Relaxed crystal structures

LaIrO3 (Pnma), relaxed in r2SCAN+rVV10:
{"group": "Pnma", "cell": {"a": 5.892, "b": 7.911, "c": 5.415}, "sites": [["La", "4c", 0.0721, 0.25, 0.4769], ["Ir", "4a", 0, 0, 0], ["O", "4c", 0.4708, 0.25, 0.6042], ["O", "8d", 0.1974, 0.5507, 0.6852]]}

AcIrO3 (Pnma), relaxed in r2SCAN+rVV10:
{"group": "Pnma", "cell": {"a": 5.639, "b": 8.093, "c": 5.78}, "sites": [["Ac", "4c", 0.0499, 0.25, 0.4936], ["Ir", "4a", 0, 0, 0], ["O", "4c", 0.514, 0.25, 0.5838], ["O", "8d", 0.2033, 0.5445, 0.705]]}

AcRhO3 (Pnma), relaxed in r2SCAN+rVV10:
{"group": "Pnma", "cell": {"a": 5.666, "b": 8.039, "c": 5.708}, "sites": [["Ac", "4c", 0.0414, 0.25, 0.4936], ["Rh", "4a", 0, 0, 0], ["O", "4c", 0.4965, 0.25, 0.5772], ["O", "8d", 0.209, 0.5405, 0.7089]]}

YRhO3 (Cmcm), relaxed in r2SCAN+rVV10:
{"group": "Cmcm", "cell": {"a": 3.185, "b": 9.552, "c": 7.277}, "sites": [["Y", "4c", 0, 0.2467, 0.25], ["Rh", "4a", 0, 0, 0], ["O", "4c", 0, 0.9093, 0.25], ["O", "8f", 0, 0.6353, 0.0507]]}

NdRhO3 (Cmcm), relaxed in r2SCAN:
{"group": "Cmcm", "cell": {"a": 3.275, "b": 9.663, "c": 7.53}, "sites": [["Nd", "4c", 0, 0.2463, 0.25], ["Rh", "4a", 0, 0, 0], ["O", "4c", 0, 0.9193, 0.25], ["O", "8f", 0, 0.6312, 0.047]]}

YIrS3 (Cmcm), relaxed in r2SCAN:
{"group": "Cmcm", "cell": {"a": 3.746, "b": 10.925, "c": 8.814}, "sites": [["Y", "4c", 0, 0.2307, 0.25], ["Ir", "4a", 0, 0, 0], ["S", "4c", 0, 0.9149, 0.25], ["S", "8f", 0, 0.6358, 0.0359]]}

NdRhO3 (Pnma), relaxed in r2SCAN+rVV10:
{"group": "Pnma", "cell": {"a": 12.153, "b": 7.645, "c": 5.142}, "sites": [["Nd", "4c", 0.1798, 0.75, 0.647], ["Nd", "4c", 0.0763, 0.25, 0.5631], ["Rh", "8d", 0.1249, -0.0045, 0.0882], ["O", "8d", 0.0287, 0.9556, 0.7597], ["O", "8d", 0.2168, 0.0511, 0.4305], ["O", "4c", 0.1033, 0.75, 0.225], ["O", "4c", 0.1456, 0.25, 0.9733]]}

NdRhO3 (P21/m), relaxed in r2SCAN+rVV10:
{"group": "P2_1/m", "cell": {"a": 9.096, "b": 7.69, "c": 5.174, "beta": 96.57}, "sites": [["Nd", "2e", 0.2365, 0.75, 0.4027], ["Nd", "2e", 0.1076, 0.25, 0.4563], ["Nd", "2e", 0.4383, 0.25, 0.9554], ["Rh", "4f", 0.167, 0.9957, 0.9453], ["Rh", "2d", 0.5, 0, 0.5], ["O", "4f", 0.039, 0.9566, 0.249], ["O", "4f", 0.2936, 0.0493, 0.6324], ["O", "4f", 0.3747, 0.9469, 0.1461], ["O", "2e", 0.1372, 0.75, 0.8042], ["O", "2e", 0.1957, 0.25, 0.0635], ["O", "2e", 0.5215, 0.25, 0.3928]]}

SmRhO3 (P21/m), relaxed in r2SCAN+rVV10:
{"group": "P2_1/m", "cell": {"a": 9.026, "b": 7.596, "c": 5.146, "beta": 96.54}, "sites": [["Sm", "2e", 0.2371, 0.75, 0.4015], ["Sm", "2e", 0.1064, 0.25, 0.4562], ["Sm", "2e", 0.4371, 0.25, 0.9542], ["Rh", "4f", 0.1673, 0.9959, 0.9439], ["Rh", "2d", 0.5, 0, 0.5], ["O", "4f", 0.04, 0.9544, 0.2514], ["O", "4f", 0.2926, 0.0522, 0.6301], ["O", "4f", 0.3759, 0.9443, 0.1442], ["O", "2e", 0.1353, 0.75, 0.795], ["O", "2e", 0.1988, 0.25, 0.0723], ["O", "2e", 0.5263, 0.25, 0.3838]]}

SmRhO3 (P21/m), relaxed in r2SCAN+rVV10:
{"group": "P2_1/m", "cell": {"a": 12.24, "b": 7.553, "c": 5.11, "beta": 99.77}, "sites": [["Sm", "2e", 0.3062, 0.75, 0.3736], ["Sm", "2e", 0.2035, 0.25, 0.4196], ["Sm", "2e", 0.4513, 0.25, 0.9453], ["Sm", "2e", 0.0549, 0.75, 0.4733], ["Rh", "4f", 0.2505, 0.9963, 0.9094], ["Rh", "2d", 0.5, 0, 0.5], ["Rh", "2a", 0, 0, 0], ["O", "4f", 0.1573, 0.9515, 0.2054], ["O", "4f", 0.3446, 0.052, 0.6065], ["O", "4f", 0.4073, 0.9452, 0.1283], ["O", "4f", 0.0937, 0.0453, 0.6962], ["O", "2e", 0.2279, 0.75, 0.7561], ["O", "2e", 0.2745, 0.25, 0.044], ["O", "2e", 0.519, 0.25, 0.3845], ["O", "2e", 0.0259, 0.25, 0.155]]}

TbRhO3 (P21/m), relaxed in r2SCAN+rVV10:
{"group": "P2_1/m", "cell": {"a": 12.075, "b": 7.425, "c": 5.081, "beta": 99.66}, "sites": [["Tb", "2e", 0.3064, 0.75, 0.3735], ["Tb", "2e", 0.2029, 0.25, 0.4195], ["Tb", "2e", 0.4507, 0.25, 0.9455], ["Tb", "2e", 0.055, 0.75, 0.4739], ["Rh", "4f", 0.251, 0.9963, 0.9087], ["Rh", "2d", 0.5, 0, 0.5], ["Rh", "2a", 0, 0, 0], ["O", "4f", 0.1583, 0.949, 0.2102], ["O", "4f", 0.3435, 0.0561, 0.605], ["O", "4f", 0.4084, 0.9415, 0.1278], ["O", "4f", 0.0931, 0.0478, 0.6928], ["O", "2e", 0.226, 0.75, 0.7442], ["O", "2e", 0.2779, 0.25, 0.0567], ["O", "2e", 0.524, 0.25, 0.3736], ["O", "2e", 0.0271, 0.25, 0.1648]]}
